Relaxed structures: amorphous Hf85Mg10La5 oxide

A learned potential made each cell by melting and quenching, and DFT then relaxed it at 0 K.

A cell of the glass, with its volume free (Hf29La2Mg3O64), relaxed in r2SCAN+rVV10:
98
Lattice="10.575 0 0 0 10.575 0 0 0 10.575" pbc="T T T"
O 0.295 0.332 0.266
Hf 8.343 7.834 0.393
O 10.489 8.096 0.368
La 4.648 8.45 0.36
O 3.259 1.368 0.506
Hf 7.029 0.21 0.621
O 5.834 1.932 0.872
Hf 3.747 5.105 0.921
O 8.693 5.128 0.896
Hf 7.357 3.413 1.019
O 6.609 7.244 1.193
O 8.577 9.665 1.549
O 8.15 1.586 1.619
Hf 1.578 8.646 1.687
Hf 10.549 5.65 1.827
O 3.089 7.293 1.845
O 5.594 10.103 1.794
O 0.86 2.205 1.906
O 1.945 4.939 1.918
Hf 9.897 0.771 2.129
Hf 4.289 1.063 2.175
O 3.897 3.27 2.266
O 8.821 6.988 2.393
O 2.922 9.995 2.477
O 4.887 5.594 2.558
O 7.108 4.255 2.807
O 0.643 7.236 2.924
Hf 6.85 6.42 3.056
O 0.371 9.814 3.088
Hf 1.935 3.383 3.308
O 10.466 4.367 3.329
O 5.757 1.682 3.708
Hf 5.295 3.776 3.71
O 3.035 1.544 3.838
Hf 3.641 6.874 3.833
O 5.388 7.813 3.762
Hf 9.541 8.224 3.846
O 9.28 1.701 3.859
O 3.127 4.866 4.41
Hf 2.043 10.358 4.404
O 7.762 7.442 4.63
O 2.431 8.408 4.681
O 8.744 9.892 4.65
Hf 7.456 0.889 4.761
O 6.047 5.376 4.789
Hf 9.581 3.434 4.936
O 1.085 2.881 5.07
O 7.555 2.848 5.337
O 6.03 10.12 5.403
Mg 4.615 1.323 5.524
O 4.902 3.292 5.644
O 0.525 0.185 5.704
O 10.242 7.864 5.748
O 8.741 5.133 5.794
O 4.189 6.851 5.849
Hf 6.007 7.985 5.778
O 2.952 0.475 6.172
Hf 6.811 4.391 6.438
Hf 3.713 4.902 6.426
Mg 1.706 7.648 6.432
Hf 9.553 9.798 6.637
O 9.903 2.555 6.712
O 8.037 0.696 6.847
Hf 1.215 1.82 6.956
O 7.727 8.711 6.982
O 6.795 6.403 7.094
Hf 8.821 6.823 7.106
O 2.484 3.457 7.299
O 5.146 1.045 7.421
O 2.285 6.034 7.382
O 5.038 8.811 7.487
O 5.173 4.54 7.799
O 1.903 9.004 7.791
O 10.279 5.555 7.933
Hf 3.544 10.165 7.96
Hf 6.54 10.17 7.994
O 7.912 3.835 8.121
O 10.298 0.41 8.204
O 9.873 8.4 8.207
Hf 8.911 2.015 8.416
O 2.271 1.057 8.719
Hf 1.503 4.75 8.659
O 0.42 2.938 8.886
Mg 5.983 5.796 9.114
O 7.297 1.087 9.289
La 4.766 2.428 9.329
O 8.106 6.525 9.278
Hf 0.618 9.378 9.367
Hf 9.216 4.835 9.535
O 4.913 10.395 9.529
O 7.201 9.133 9.871
O 4.263 6.344 10.034
O 2.769 3.816 10.088
O 8.888 2.944 10.256
O 0.466 5.287 10.398
O 2.333 9.023 10.412
Hf 1.521 1.982 10.497
O 5.868 4.336 10.569

A cell of the glass, with its volume free (Hf29La2Mg4O65), relaxed in r2SCAN+rVV10:
100
Lattice="10.6894 0 0 0 10.6894 0 0 0 10.6894" pbc="T T T"
O 8.82 4.962 0.005
Hf 2.944 2.831 0.071
O 6.428 4.334 0.122
O 0.232 6.226 0.248
Hf 7.936 3.073 0.58
O 2.66 6.96 0.602
O 9.987 8.477 0.604
O 5.039 9.596 0.629
O 7.592 9.767 0.688
O 1.582 0.999 0.873
Hf 3.261 10.459 1.048
Hf 6.309 8.111 1.072
Mg 1.633 5.285 1.195
O 6.997 1.397 1.28
Hf 9.256 6.645 1.299
O 3.934 4.273 1.388
O 9.714 2.556 1.561
O 1.769 9.079 1.599
Hf 5.747 5.177 1.844
O 10.087 0.131 1.853
O 1.632 3.383 1.92
O 7.36 6.638 2.22
O 4.904 7.034 2.185
O 3.494 1.469 2.309
Hf 8.168 0.1 2.443
O 7.386 3.831 2.438
Hf 3.031 7.685 2.598
Hf 0.91 1.613 2.718
O 9.876 5.198 2.706
Mg 0.225 9.241 2.833
O 6.921 9.187 2.938
O 2.055 5.751 3.045
O 3.766 9.639 2.965
O 9.656 7.661 3.124
Hf 3.078 3.926 3.324
Hf 9.224 3.499 3.637
O 5.064 4.47 3.705
O 7.72 1.525 3.843
O 1.265 10.677 3.945
O 1.409 8.021 3.96
Mg 6.34 2.967 4.078
Hf 3.524 0.493 4.236
O 10.225 1.842 4.178
Hf 0.268 6.24 4.198
Hf 7.809 7.934 4.227
O 2.313 2.307 4.333
O 8.991 9.923 4.342
O 3.808 7.372 4.489
O 5.326 1.223 4.664
O 0.199 4.25 4.84
O 7.941 3.875 5.139
O 6.61 6.462 5.057
O 3.039 4.612 5.306
Hf 10.513 0.211 5.503
Hf 7.111 0.415 5.46
Hf 4.65 5.875 5.535
O 9.162 6.755 5.564
O 6.899 9.137 5.726
Hf 2.468 8.152 5.779
O 3.263 10.029 5.929
O 1.088 6.626 6.025
Hf 1.655 3.326 6.213
Hf 7.747 5.376 6.47
O 0.645 9.245 6.505
O 8.837 0.872 6.584
O 0.861 1.484 6.623
O 5.572 4.413 6.588
O 6.47 1.545 7.019
O 3.719 6.984 6.999
O 3.423 2.338 7.082
Hf 10.38 7.434 7.255
Mg 6.916 8.495 7.544
O 0.881 4.341 7.672
Hf 5.158 2.941 7.83
O 6.646 6.581 7.779
O 8.892 8.612 7.926
La 2.377 0.287 8.081
O 7.565 4.012 8.078
O 9.266 5.876 8.132
Hf 8.186 2.043 8.155
O 1.071 7.207 8.704
O 6.717 9.771 8.96
O 4.176 3.805 9.336
La 3.52 6.079 9.254
O 1.504 1.99 9.414
O 6.579 2.161 9.435
Hf 10.631 4.799 9.351
O 9.653 2.935 9.467
Hf 7.25 5.732 9.519
O 0.132 10.103 9.561
O 8.647 0.749 9.731
Hf 8.83 9.355 9.774
O 2.711 9.474 9.879
O 1.827 4.457 10.155
O 4.148 1.148 10.262
Hf 6.166 0.373 10.366
Hf 10.61 1.256 10.424
O 7.932 7.445 10.425
O 5.575 6.608 10.457
Hf 1.177 8.268 10.476

A cell of the glass, with its volume free (Hf30La2Mg3O66), relaxed in r2SCAN+rVV10:
101
Lattice="10.7902 0 0 0 10.7902 0 0 0 10.7902" pbc="T T T"
O 4.218 10.036 0.145
Hf 6.176 10.455 0.168
O 9.768 7.48 0.299
O 2.026 2.709 0.455
O 1.813 8.514 0.595
O 5.139 1.448 0.745
O 8.065 1.589 0.707
Hf 4.861 5.39 0.909
Hf 3.054 0.879 0.986
Hf 7.933 6.987 0.998
O 7.311 8.95 1.02
Hf 10.758 9.194 1.046
Mg 10.15 1.286 1.184
O 1.164 0.169 1.643
O 8.536 5.181 1.591
Hf 1.998 6.769 1.645
O 5.957 3.975 1.783
O 3.995 7.27 1.779
Hf 6.6 2.1 2.005
O 3.163 5.002 2.023
Hf 1.599 3.635 2.272
O 6.277 6.421 2.26
O 9.64 10.369 2.321
O 0.556 5.462 2.435
O 6.493 0.052 2.465
O 3.081 2.317 2.647
O 10.652 2.629 2.664
O 3.556 10.657 2.655
O 0.644 8.063 2.832
O 8.64 7.562 2.933
Hf 8.002 9.518 2.933
Hf 7.333 4.896 3.253
O 7.905 2.912 3.367
Hf 4.972 7.363 3.546
Hf 10.278 6.577 3.81
La 1.445 10.417 3.905
Hf 4.954 10.557 3.989
O 5.472 1.722 4.082
O 6.273 8.881 4.103
O 3.675 8.808 4.225
Hf 3.776 2.991 4.393
O 1.901 3.896 4.376
O 5.501 4.197 4.38
O 9.074 4.936 4.38
Hf 9.743 2.821 4.487
O 6.685 6.439 4.767
O 8.744 9.52 4.793
O 10.62 1.005 5.001
O 3.944 6.481 5.02
O 2.993 1.28 5.179
O 0.897 6.412 5.256
O 8.306 1.872 5.637
Mg 6.54 2.539 5.588
O 9.394 7.163 5.725
Hf 7.554 8.031 5.838
Hf 5.388 5.406 6.047
O 1.709 9.136 6
O 4.687 10.29 6.002
O 10.548 3.924 6.121
Hf 9.191 0.176 6.184
Hf 3.499 8.276 6.186
O 3.689 3.964 6.303
Hf 1.653 4.793 6.253
O 7.009 4.211 6.558
O 5.461 7.805 6.796
O 7.415 9.865 6.789
Hf 8.904 5.096 6.936
Hf 0.427 7.728 6.96
Hf 3.282 0.879 7.101
O 5.372 1.671 7.183
O 2.387 6.692 7.231
O 10.116 9.433 7.213
O 7.598 6.729 7.534
O 1.312 1.148 7.673
Hf 5.882 10.413 7.797
O 5.022 5.387 8.029
O 10.395 6.168 7.971
O 3.712 9.866 8.045
O 9.343 0.949 8.095
O 1.624 4.213 8.333
Hf 5.091 3.401 8.616
O 8.977 4.004 8.58
O 1.16 8.689 8.737
Hf 0.187 10.508 8.743
O 3.498 2.103 8.76
Hf 5.92 7.115 8.776
Mg 2.883 5.712 9.058
O 6.844 0.623 9.294
Hf 1.544 2.462 9.308
O 6.094 9.051 9.315
Hf 8.41 2.15 9.473
O 3.981 7.316 9.539
O 6.715 3.22 9.556
Hf 2.929 9.008 9.775
O 1.936 0.252 9.964
O 4.151 4.419 10.138
La 10.339 5.233 10.134
O 10.401 2.465 10.199
O 6.53 6.271 10.48
O 10.011 10.405 10.452
O 1.658 5.914 10.674

A cell of the glass, with its volume free (Hf30La2Mg3O66), relaxed in r2SCAN+rVV10:
101
Lattice="10.8217 0 0 0 10.8217 0 0 0 10.8217" pbc="T T T"
Hf 6.835 0.64 0.047
O 1.707 2.985 0.175
Hf 6.19 7.669 0.267
Hf 9.242 8.708 0.745
O 10.532 1.4 0.829
O 4.549 3.983 0.972
O 10.325 4.703 1.122
O 1.7 8.039 1.247
O 5.146 0.435 1.329
Hf 3.897 1.976 1.273
O 7.19 4.659 1.6
Hf 0.985 6.057 1.746
O 7.605 8.184 1.723
O 3.123 5.974 1.829
O 7.528 0.705 1.884
Hf 0.318 2.995 1.95
O 5.342 7.193 2.05
Mg 9.389 0.693 2.212
O 10.08 9.667 2.228
O 2.157 1.634 2.35
O 10.05 6.859 2.58
Hf 8.777 5.214 2.693
Hf 3.369 7.975 2.748
O 9.183 3.26 2.849
O 4.858 2.275 3.037
O 1.209 4.432 3.024
Hf 5.951 0.484 3.235
O 4.943 9.481 3.213
La 4.939 4.798 3.296
O 2.077 9.498 3.395
O 10.607 1.582 3.541
O 1.639 6.997 3.535
Hf 6.524 8.094 3.66
Hf 1.442 0.465 3.829
O 7.15 6.087 3.812
Hf 0.034 8.373 3.806
O 7.26 9.975 4.057
O 4.433 7.227 4.364
O 8.978 8.342 4.579
O 7.695 1.56 4.703
O 9.176 4.94 4.74
O 10.76 10.207 4.801
Hf 9.338 2.824 4.886
O 3.401 4.607 5.044
O 5.426 0.678 5.34
O 6.124 4.057 5.324
La 1.156 5.312 5.264
Hf 8.765 10.175 5.363
O 2.159 1.138 5.594
O 0.429 7.578 5.673
O 0.262 3.126 5.808
Hf 7.423 5.607 5.823
O 6.604 7.738 5.759
Hf 6.51 2.29 6.229
O 3.27 9.346 6.174
O 9.568 1.15 6.338
Hf 3.854 0.426 6.401
Hf 4.592 7.639 6.378
O 8.207 3.585 6.676
Hf 3.948 4.533 6.902
O 2.827 6.791 6.896
Hf 0.616 1.542 6.963
O 4.516 2.565 7.023
O 5.466 5.863 7.037
Hf 1.533 8.451 6.994
O 1.959 4.398 7.318
O 8.446 9.58 7.281
O 8.43 6.498 7.366
O 0.724 10.342 7.452
Mg 7.221 8.105 7.745
O 7.149 1.67 8.032
O 5.293 8.599 8.056
O 4.27 0.332 8.287
O 10.752 7.978 8.432
O 1.852 2.051 8.593
Hf 8.679 2.828 8.629
Hf 9.845 10.049 8.626
O 10.232 1.325 8.846
O 10.362 4.368 8.805
O 2.502 8.764 8.822
Mg 4.015 2.164 8.946
Hf 9.226 6.153 9.12
Hf 1.509 4.109 9.199
O 3.673 4.244 9.201
O 7.876 4.62 9.349
Hf 4.203 9.584 9.517
O 7.906 7.566 9.846
Hf 1.262 8.001 10.165
Hf 1.107 1.016 10.319
O 5.779 5.824 10.312
O 1.778 5.897 10.275
O 0.331 9.848 10.295
O 8.583 10.221 10.312
O 5.386 2.145 10.363
O 6.009 9.602 10.429
O 7.933 2.375 10.478
O 3.008 0.416 10.619
O 4.086 7.767 10.647
Hf 6.526 3.933 10.762
Hf 3.828 5.651 10.785
O 10.292 7.122 10.799
